Relaxed structures from a DFT study of antisite disorder in PtSi (Pnma); long-range order parameter 0.50, where 1 is ordered and 0 random

They can include metastable forms, forms that only their symmetry keeps from distorting, and reference structures, such as a clean host or a free molecule. Many lattices were held, and may come from another functional. Learned potentials proposed many of the starting structures, and made any amorphous part.

A periodic cell (100 Pt and 100 Si atoms), relaxed in PBEsol with the lattice free:
200
Lattice="5.8092 3.7638 -12.213 11.6193 7.1376 5.9888 5.6193 -14.1373 0.1885" pbc="T T T"
Si 7.657 -0.215 -11.771
Si 8.006 2.199 -10.925
Pt 10.892 -9.153 -10.545
Pt 8.641 -1.958 -10.528
Pt 8.79 4.472 -10.461
Si 10.157 -5.603 -10.049
Si 14.153 -5.854 -9.9
Si 10.453 -0.589 -9.889
Si 4.749 2.923 -9.677
Si 10.802 2.767 -9.532
Pt 12.451 -1.662 -9.189
Pt 11.993 -6.821 -8.97
Si 9.75 -7.858 -8.891
Pt 10.437 -3.552 -8.912
Si 6.686 0.968 -8.854
Si 12.551 -9.294 -8.78
Si 12.493 0.784 -8.518
Pt 8.655 2.45 -8.48
Si 17.817 -5.715 -8.402
Si 7.732 -2.622 -8.322
Pt 14.437 -7.752 -8.131
Pt 8.802 -0.472 -8.123
Si 14.915 2.631 -7.981
Si 12.116 -4.756 -7.789
Pt 5.919 -1.045 -7.78
Pt 14.494 -0.294 -7.678
Pt 14.389 -4.171 -7.583
Pt 5.978 3.112 -7.519
Pt 13.373 4.274 -7.514
Pt 11.429 6.444 -7.409
Si 10.786 -1.724 -7.256
Pt 8.358 -4.594 -7.196
Pt 11.254 2.417 -7.226
Si 9.792 4.547 -6.992
Pt 17.16 -3.855 -6.911
Pt 17.234 -0.849 -6.92
Pt 11.008 -8.19 -6.776
Si 4.877 0.986 -6.832
Si 6.005 -4.842 -6.587
Si 15.316 7.794 -6.494
Si 9.066 -9.571 -6.405
Si 15.548 -5.93 -6.404
Si 15.332 -2.244 -6.361
Pt 20.065 -2.216 -6.426
Si 17.172 4.699 -6.355
Si 9.48 0.871 -6.326
Si 15.915 1.159 -6.34
Si 7.933 2.801 -6.181
Si 9.701 -6.291 -6.144
Si 13.349 -7.733 -5.958
Si 14.97 4.831 -5.934
Pt 10.909 -4.151 -5.826
Si 13.038 2.86 -5.564
Pt 7.347 -6.765 -5.477
Si 19.169 -4.191 -5.475
Si 7.792 -3.062 -5.466
Pt 7.633 -0.752 -5.525
Si 13.548 -0.312 -5.528
Si 19.149 3.165 -5.517
Si 13.317 -4.22 -5.399
Pt 19.86 0.914 -5.351
Pt 13.422 6.403 -5.422
Si 11.884 -9.705 -5.193
Pt 5.366 -2.915 -5.189
Pt 11.704 -1.626 -5.066
Pt 11.42 4.534 -5.141
Pt 17.407 8.391 -5.083
Si 18.45 -1.172 -4.966
Pt 17.333 -5.593 -4.829
Pt 8.661 4.614 -4.819
Si 5.835 0.807 -4.681
Pt 11.303 1.186 -4.709
Si 7.558 -8.959 -4.438
Pt 14.178 -6.244 -4.369
Pt 11.299 -6.661 -4.347
Pt 17.325 0.985 -4.335
Si 2.496 1.205 -4.29
Pt 14.513 1.524 -4.292
Si 5.321 -6.277 -4.231
Pt 8.142 1.551 -4.177
Pt 14.653 8.43 -4.202
Pt 14.307 -2.38 -4.112
Pt 17.616 4.281 -4.009
Pt 9.448 -2.63 -3.888
Si 8.865 -6.676 -3.579
Pt 19.836 -2.612 -3.63
Pt 14.759 4.493 -3.645
Si 15.874 -4.279 -3.519
Si 5.084 -1.037 -3.454
Si 10.292 3.06 -3.528
Si 10.668 -4.575 -3.396
Si 16.042 -0.789 -3.427
Si 10.236 -0.436 -3.443
Pt 10.821 6.587 -3.361
Si 4.536 2.321 -3.26
Pt 6.368 3.788 -3.17
Si 5.137 -4.167 -3.049
Pt 6.93 -2.444 -3.016
Si 12.496 4.782 -2.978
Si 19.446 0.955 -2.92
Si 17.606 -2.561 -2.783
Si 16.444 2.611 -2.795
Si 12.192 -2.038 -2.697
Si 12.773 7.896 -2.704
Si 10.966 -8.305 -2.646
Si 12.436 1.296 -2.566
Pt 8.708 -8.668 -2.345
Si 12.639 -6.153 -2.313
Pt 8.594 -4.785 -2.255
Pt 6.277 -9.702 -2.21
Pt 13.998 -8.358 -2.107
Pt 3.025 -1.204 -2.116
Si 7.298 1.163 -2.001
Pt 3.037 -4.131 -1.904
Si 14.061 -3.539 -1.856
Pt 8.146 -12.149 -1.831
Pt 14.154 -0.449 -1.829
Pt 14.949 -5.754 -1.711
Si 6.526 -5.678 -1.709
Pt 8.702 -0.703 -1.669
Pt 14.758 6.703 -1.749
Si 19.202 -1.071 -1.596
Pt 14.27 2.722 -1.645
Pt 20.394 -4.505 -1.54
Pt 8.825 3.086 -1.526
Pt 11.752 -4.005 -1.381
Pt 11.565 3.182 -1.356
Pt 17.351 -4.451 -1.268
Pt 5.771 -0.727 -1.109
Pt 16.882 -0.714 -1.12
Pt 11.439 -0.371 -1.144
Si 15.699 4.62 -1.126
Pt 5.457 2.249 -1.035
Pt 12.094 6.088 -0.952
Si 6.934 -3.426 -0.868
Pt 5.417 -7.428 -0.8
Si 3.586 -6.022 -0.553
Si 9.914 5.13 -0.566
Si 12.435 -9.83 -0.549
Pt 11.852 -7.561 -0.488
Si 3.798 0.544 -0.488
Si 15.258 -2.239 -0.351
Pt 1.026 -0.202 -0.389
Si 15.38 1.086 -0.355
Pt 9.187 -2.998 -0.251
Si 3.871 -2.526 -0.275
Si 9.574 1.183 -0.289
Si 9.487 -7.968 -0.194
Pt 9.908 -5.593 0
Pt 8.89 -10.338 0.058
Si 16.373 -6.164 0.216
Si 19.005 -4.146 0.387
Si 7.147 -11.995 0.527
Si 7.652 -0.789 0.522
Si 13.194 -0.607 0.549
Si 13.966 6.328 0.518
Pt 6.205 -9.696 0.633
Si 14.151 -4.529 0.583
Si 13.326 2.972 0.56
Pt 14.249 -7.331 0.865
Si 12.123 -5.585 0.946
Pt 11.569 -2.404 0.982
Pt 5.778 -2.674 1.117
Pt 17.027 -2.908 1.163
Pt 11.547 1.319 1.183
Pt 7.324 3.112 1.169
Pt 5.764 0.711 1.307
Pt 11.279 4.282 1.313
Si 6.226 -7.313 1.428
Si 8.471 -4.534 1.646
Pt 10.807 -9.232 1.703
Pt 14.284 -2.376 1.825
Pt 14.426 1.115 1.84
Si 14.742 4.509 1.798
Pt 11.927 6.909 1.826
Pt 8.639 -7.196 1.96
Pt 8.676 0.826 1.997
Si 8.917 4.769 1.959
Pt 8.475 -2.204 2.243
Si 10.578 -0.691 2.236
Pt 15.517 -5.354 2.416
Si 5.063 2.621 2.451
Pt 10.637 -4.733 2.619
Si 17.737 -4.734 2.78
Si 16.191 -1.138 2.805
Si 10.352 2.693 2.794
Si 10.787 -7.162 3.078
Pt 12.97 -6.239 3.143
Si 12.175 -2.976 3.275
Si 12.724 1.245 3.495
Si 12.305 5.244 3.699
Pt 8.251 3.034 3.824
Pt 14.122 -3.825 4.198
Si 16.178 -7.059 4.288
Pt 14.186 -0.783 4.343
Pt 14.164 -8.379 4.364
Si 11.682 -0.889 4.428
Pt 11.716 3.063 4.773
Pt 16.782 -4.841 5.007
Si 15.819 -2.571 5.248

A periodic cell (100 Pt and 100 Si atoms), relaxed in PBEsol with the lattice free:
200
Lattice="-6.0532 3.3424 12.6579 11.5772 -7.2259 6.2442 11.2606 10.0214 -0.3946" pbc="T T T"
Si 7.151 6.172 0.11
Si 6.152 3.738 0.649
Si 1.856 -0.947 0.98
Pt 11.527 7.213 1.115
Pt 8.459 4.366 1.159
Pt -0.044 0.755 1.522
Pt 8.751 7.221 1.767
Pt 2.758 0.906 2.201
Si 2.041 3.358 2.246
Pt 4.549 3.415 2.309
Pt 14.351 7.884 2.333
Si 10.364 5.457 2.372
Si 10.441 8.969 2.453
Si 4.769 -0.336 2.629
Si 9.303 2.63 2.683
Si 6.999 1.284 2.841
Si 4.514 5.678 2.924
Si 6.774 7.04 3.157
Pt 10.558 -0.129 3.373
Si 12.356 7.068 3.409
Si 12.195 3.347 3.508
Pt 7.088 3.481 3.51
Si 12.837 0.347 3.77
Si 0.769 1.151 3.813
Pt 7.965 -0.76 4.133
Pt 14.331 5.387 4.138
Pt 8.629 5.85 4.203
Pt 8.712 8.925 4.173
Pt 14.296 2.331 4.278
Pt 2.71 2.672 4.438
Pt 11.374 5.224 4.503
Si 11.562 -1.786 4.677
Si 5.796 0.333 4.689
Pt 11.571 9.012 4.678
Si 2.716 -1.151 4.914
Pt 5.926 5.508 4.935
Pt 9.369 3.302 5.028
Pt 17.16 4.985 4.997
Si 8.963 -2.746 5.184
Pt 20.982 3.463 5.203
Si 9.387 0.926 5.302
Pt 11.676 1.708 5.331
Si 15.514 0.433 5.362
Pt 5.444 2.661 5.604
Si 3.749 4.495 5.637
Si 9.038 10.768 5.583
Si 3.573 0.885 5.718
Si 14.889 7.016 5.748
Pt -0.9 2.918 5.811
Si 9.513 7.412 5.806
Pt 19.003 1.297 5.932
Si 15.35 3.837 5.901
Si 19.214 4.638 6.168
Pt 13.046 -4.662 6.349
Si 7.075 -1.1 6.294
Si 1.388 2.483 6.461
Si 7.613 2.547 6.501
Si 7.71 5.775 6.506
Si 14.922 -3.003 6.573
Si 6.758 9.658 6.596
Si 13.353 2.659 6.651
Pt 11.543 6.676 6.663
Si 5.912 -3.063 6.774
Pt 11 -2.312 6.872
Pt 5.866 7.32 7.126
Si 12.487 8.851 7.073
Si 10.845 0.065 7.305
Pt 5.421 0.415 7.293
Pt 17.244 3.256 7.333
Pt 11.342 3.88 7.343
Pt 14.015 5.289 7.349
Pt 16.7 0.023 7.448
Pt -0.25 0.709 7.352
Si 8.499 -3.129 7.484
Si 13.207 -1.474 7.477
Pt 8.404 0.479 7.544
Si -0.302 4.332 7.633
Si 14.242 0.7 7.67
Pt 2.268 4.38 7.653
Pt 2.536 0.866 7.828
Pt 19.997 2.984 7.902
Si 4.744 3.674 7.883
Pt 3.141 7.19 7.899
Si 8.068 8.181 7.919
Pt 8.567 4.132 7.956
Si 14.188 7.587 8.217
Si 16.176 5.035 8.455
Si 10.124 5.975 8.487
Pt 10.43 8.372 8.501
Si -2.115 1.406 8.625
Si 10.1 2.23 8.616
Si 4.683 8.999 8.632
Si 5.057 -1.389 8.804
Si 16.218 1.848 8.914
Si 5.001 5.903 8.921
Si 9.104 -4.898 9.04
Pt 9.408 -1.624 9.025
Pt 6.58 -3.279 9.092
Si 13.071 3.922 9.086
Pt 11.216 -3.995 9.2
Si 5.144 1.683 9.277
Si 12.175 0.26 9.364
Si 6.765 3.827 9.516
Si 1.417 7.609 9.533
Si 6.18 11.077 9.607
Pt -1.215 3.319 9.688
Si 18.351 3.315 9.693
Pt 8.209 9.917 9.727
Si 7.67 -0.111 9.827
Pt 14.007 1.923 9.848
Pt 3.049 2.886 9.834
Si 1.021 4.069 9.797
Pt 6.735 7.459 9.79
Si 12.442 8.389 9.815
Pt 13.043 -1.927 9.99
Pt 11.131 4.627 10.144
Si 2.273 0.548 10.205
Pt 13.649 6.234 10.188
Pt -0.194 0.744 10.285
Pt 2.963 5.777 10.384
Pt 8.449 5.309 10.507
Pt 11.147 1.851 10.842
Pt 16.506 5.052 10.815
Si 10.835 -2.284 10.888
Pt 17.407 1.42 10.892
Pt 6.912 1.864 10.935
Pt 0.129 5.992 10.937
Pt 5.91 -1.283 11.033
Pt 5.044 9.424 10.963
Pt 7.996 -4.667 11.105
Si 9.017 2.997 11.104
Pt 9.406 7.818 11.092
Pt 15.186 -0.387 11.17
Pt 5.65 5.258 11.218
Pt -3.096 2.443 11.436
Pt 4.292 0.889 11.455
Si 11.497 6.602 11.457
Pt 5.454 12.34 11.477
Pt 8.713 -1.433 11.618
Si 14.684 3.799 11.56
Si 3.422 7.794 11.595
Si 4.271 -2.835 11.76
Si 9.515 10.193 11.806
Si 3.846 3.756 11.859
Si -0.688 2.544 12.039
Pt 11.815 9.059 12.013
Si 13.929 1.352 12.11
Si 7.358 6.861 12.085
Si 3.588 11.073 12.101
Pt 1.575 1.89 12.186
Si 13.094 -1.219 12.311
Si 10.055 0.32 12.256
Si -2.616 4.53 12.492
Pt 12.839 4.942 12.585
Si 1.934 5.619 12.595
Pt 10.077 4.449 12.697
Si 2.787 -0.349 12.787
Pt 7.637 9.239 12.819
Si 18.888 4.974 13.052
Pt 5.229 7.605 13.121
Si 6.653 -1.898 13.232
Si 7.585 1.861 13.209
Pt 5.479 2.903 13.283
Pt 14.142 7.456 13.338
Pt 12.068 0.745 13.417
Pt -0.397 4.478 13.454
Pt 10.482 7.253 13.557
Pt 16.775 4.173 13.695
Si 11.678 3.107 13.764
Pt 8.667 -2.974 13.898
Pt 14.273 2.833 13.942
Pt 2.685 3.93 14.019
Pt 5.924 0.193 14.058
Pt -0.471 1.009 14.104
Si 5.106 -3.441 14.313
Pt 8.706 0.026 14.27
Pt 3.419 1.315 14.309
Pt 7.968 3.872 14.409
Si 14.378 5.161 14.404
Pt 7.784 6.933 14.438
Pt 5.355 5.313 14.467
Si 9.285 9.033 14.619
Si 9.689 5.459 14.847
Si 10.807 -0.817 14.943
Si 4.002 -0.885 15.064
Si 1.433 0.583 15.442
Si 9.243 2.08 15.403
Si 11.66 7.359 15.51
Si 11.441 3.094 16.133
Si 8.013 -2.898 16.153
Si 6.879 -0.133 16.186
Si 13.405 5.739 16.459
Si 5.613 -3.035 16.643
Pt 2.215 -1.384 16.582
Pt 13.655 2.438 16.786
Pt 10.989 5.351 16.819
Pt 8.966 -0.878 17.012
Pt 4.888 -0.856 17.344
Pt 7.959 1.876 17.416
Pt 10.664 1.41 17.993

A periodic cell (100 Pt and 100 Si atoms), relaxed in PBEsol with the lattice free:
200
Lattice="-11.4133 -3.3268 -6.2761 -5.4426 7.1722 11.7438 -0.4348 14.7369 -6.3127" pbc="T T T"
Pt -11.055 11.584 -11.577
Si -12.504 10.321 -10.141
Si -10.725 12.118 -9.202
Pt -8.317 12.195 -9.188
Si -10.965 8.219 -9.094
Si -9.182 10.169 -8.271
Pt -11.416 14.08 -8.002
Si -7.84 7.173 -7.938
Si -11.229 2.454 -7.762
Si -11.166 6.231 -7.773
Pt -11.575 10.257 -7.758
Pt -6.057 10.901 -7.794
Si -11.475 0.062 -7.295
Si -7.402 12.87 -7.017
Si -13.303 8.662 -6.889
Si -7.311 9.129 -6.73
Si -13.588 12.478 -6.599
Pt -9.522 3.556 -6.467
Si -9.304 6.219 -6.302
Si -9.761 14.092 -6.188
Pt -9.526 -0.36 -6.071
Si -9.604 10.249 -5.855
Si -4.603 10.218 -5.934
Si -4.478 13.765 -5.796
Pt -11.534 12.348 -5.523
Pt -11.454 8.727 -5.208
Pt -6.074 12.003 -5.226
Si -8.594 1.632 -4.982
Pt -13.352 5.068 -5.043
Pt -8.775 12.275 -4.985
Si -11.093 4.344 -4.922
Pt -5.996 8.438 -4.904
Pt -11.048 1.725 -4.85
Pt -8.792 8.159 -4.78
Pt -0.823 11.551 -4.797
Pt -14.464 15.905 -4.802
Pt -5.938 4.845 -4.688
Pt -14.207 9.039 -4.661
Pt -7.173 -0.318 -4.453
Si -3.711 6.029 -4.462
Pt -3.476 11.854 -4.409
Pt -8.874 5.157 -4.193
Si -12.687 13.985 -4.179
Pt -5.333 1.927 -4.007
Si -2.502 9.681 -4.02
Si -12.498 10.704 -4.039
Si -12.042 -0.218 -3.858
Si -12.731 7.061 -3.861
Pt -3.273 14.735 -3.921
Si -12.691 3.167 -3.573
Si -7.42 3.205 -3.601
Pt -5.995 14.291 -3.646
Si -7.151 6.755 -3.516
Pt -7.238 10.391 -3.314
Si -4.918 16.479 -3.326
Si -10.393 12.322 -3.171
Si -10.473 15.468 -3.089
Pt -3.934 7.951 -3.011
Pt -14.671 11.286 -2.958
Si -10.38 8.245 -2.938
Si -5.367 11.922 -2.886
Si -10.072 1.609 -2.687
Pt -8.629 13.9 -2.675
Pt -14.593 14.026 -2.744
Si -10.685 4.868 -2.463
Si -5.069 5.033 -2.459
Si -8.596 -0.257 -2.374
Pt -3.437 3.304 -2.266
Pt -14.455 7.593 -2.278
Pt -2.769 17.157 -2.19
Pt -9.11 17.239 -2.095
Si -5.629 9.3 -1.966
Pt -11.192 10.399 -1.966
Pt -11.853 13.963 -1.965
Si -11.558 17.405 -1.852
Si -2.326 1.01 -1.808
Pt -2.166 6.154 -1.8
Pt -3.271 10.425 -1.813
Si -2.658 14.012 -1.759
Pt -8.946 6.552 -1.745
Si -13.587 9.669 -1.674
Pt -8.797 3.519 -1.633
Pt -11.836 6.753 -1.642
Si -8.773 10.062 -1.573
Si -15.126 17.746 -1.622
Pt -6.016 2.946 -1.425
Pt -6.068 6.879 -1.41
Si -6.479 13.609 -1.416
Pt -11.564 2.884 -1.327
Si -1.884 8.509 -1.226
Pt -5.531 0.088 -1.04
Si -14.124 15.669 -0.98
Si -7.739 1.352 -0.877
Si -13.944 12.53 -0.89
Si -8.096 15.472 -0.916
Si -13.213 0.985 -0.801
Si -4.793 17.182 -0.83
Pt -5.503 11.553 -0.528
Pt -8.15 12.068 -0.502
Si -2.219 3.98 -0.37
Si -11.802 8.775 -0.269
Pt -13.45 4.889 -0.211
Si -6.634 4.9 -0.167
Si -8.15 8.227 -0.19
Pt -15.306 10.654 -0.162
Si -11.647 12.252 -0.089
Si -4.152 13.513 0.025
Pt -3.322 1.785 0.119
Pt -15.437 14.046 0.117
Pt -10.022 13.996 0.07
Pt -5.83 15.266 0.12
Pt -12.021 16.101 0.069
Si -3.054 6.458 0.363
Pt -5.802 8.901 0.413
Si -9.796 17.135 0.357
Si -10.029 3.145 0.545
Si -14.866 3.201 0.553
Si -14.033 8.723 0.64
Si -3.601 10.042 0.601
Pt -11.301 0.929 0.746
Pt -8.707 5.126 0.836
Pt -10.256 7.364 0.886
Pt -10.456 10.383 0.891
Si -6.154 1.199 1.038
Si -12.664 6.725 1.042
Si -1.257 1.279 1.111
Pt -5.234 3.405 1.308
Pt -5.194 6.357 1.251
Pt -9.447 19.31 1.272
Pt -8.568 1.32 1.442
Si -3.809 15.932 1.416
Pt -8.286 15.641 1.458
Pt -6.915 17.969 1.616
Si -9.101 12.424 1.739
Pt -13.335 12.71 1.749
Si -11.678 14.41 1.707
Pt -11.381 4.721 1.756
Pt -7.829 10.342 1.755
Pt -6.824 13.119 1.755
Pt -2.576 4.569 1.908
Pt -14.11 15.605 1.926
Si -12.427 17.448 1.921
Si -15.746 12.431 2.003
Si -7.601 3.485 2.094
Pt -7.739 7.5 2.137
Pt -5.138 10.974 2.188
Si -15.647 7.611 2.343
Si -12.173 2.545 2.36
Pt -14.579 10.138 2.527
Si -12.182 10.772 2.489
Pt -13.995 4.116 2.676
Si -9.821 8.861 2.706
Pt -5.879 15.558 2.778
Si -5.016 18.783 2.825
Pt -4.021 8.381 2.994
Si -9.873 15.089 3.138
Si -4.649 5.038 3.153
Si -6.267 9.14 3.219
Pt -11.764 7.148 3.336
Si -14.033 6.292 3.559
Pt -8.857 17.233 3.732
Pt -9.012 20.698 3.667
Pt -8.158 5.258 3.791
Si -10.516 4.966 3.928
Pt -6.056 3.364 3.986
Pt -8.858 13.102 4.017
Pt -5.34 12.848 4.1
Pt -5.879 6.771 4.207
Si -13.566 8.749 4.231
Pt -6.029 20.579 4.171
Pt -2.927 6.099 4.384
Pt -8.684 10.174 4.427
Pt -12.561 12.113 4.48
Pt -6.137 17.548 4.486
Si -6.824 14.625 4.645
Si -8.263 7.654 4.667
Si -7.929 19.035 5.058
Si -10.9 10.504 5.156
Si -7.051 11.745 5.209
Si -4.027 9.148 5.279
Si -10.865 13.695 5.317
Si -11.579 8.268 5.539
Pt -10.032 6.489 5.685
Pt -6.463 9.021 5.703
Si -7.471 4.137 5.799
Pt -8.828 15.224 5.908
Pt -4.936 4.719 6.1
Pt -11.563 4.216 6.329
Pt -4.804 11.21 6.34
Si -13.806 4.846 6.365
Pt -6.169 15.679 6.714
Si -5.893 6.973 6.777
Si -8.699 9.977 6.876
Pt -8.313 7.674 7.551
Pt -7.303 11.798 7.573
Si -5.766 13.594 7.778
Si -10.418 6.604 8.305
Si -6.821 5.501 8.382
Pt -6.231 9.438 8.668
Si -4.922 7.536 8.966
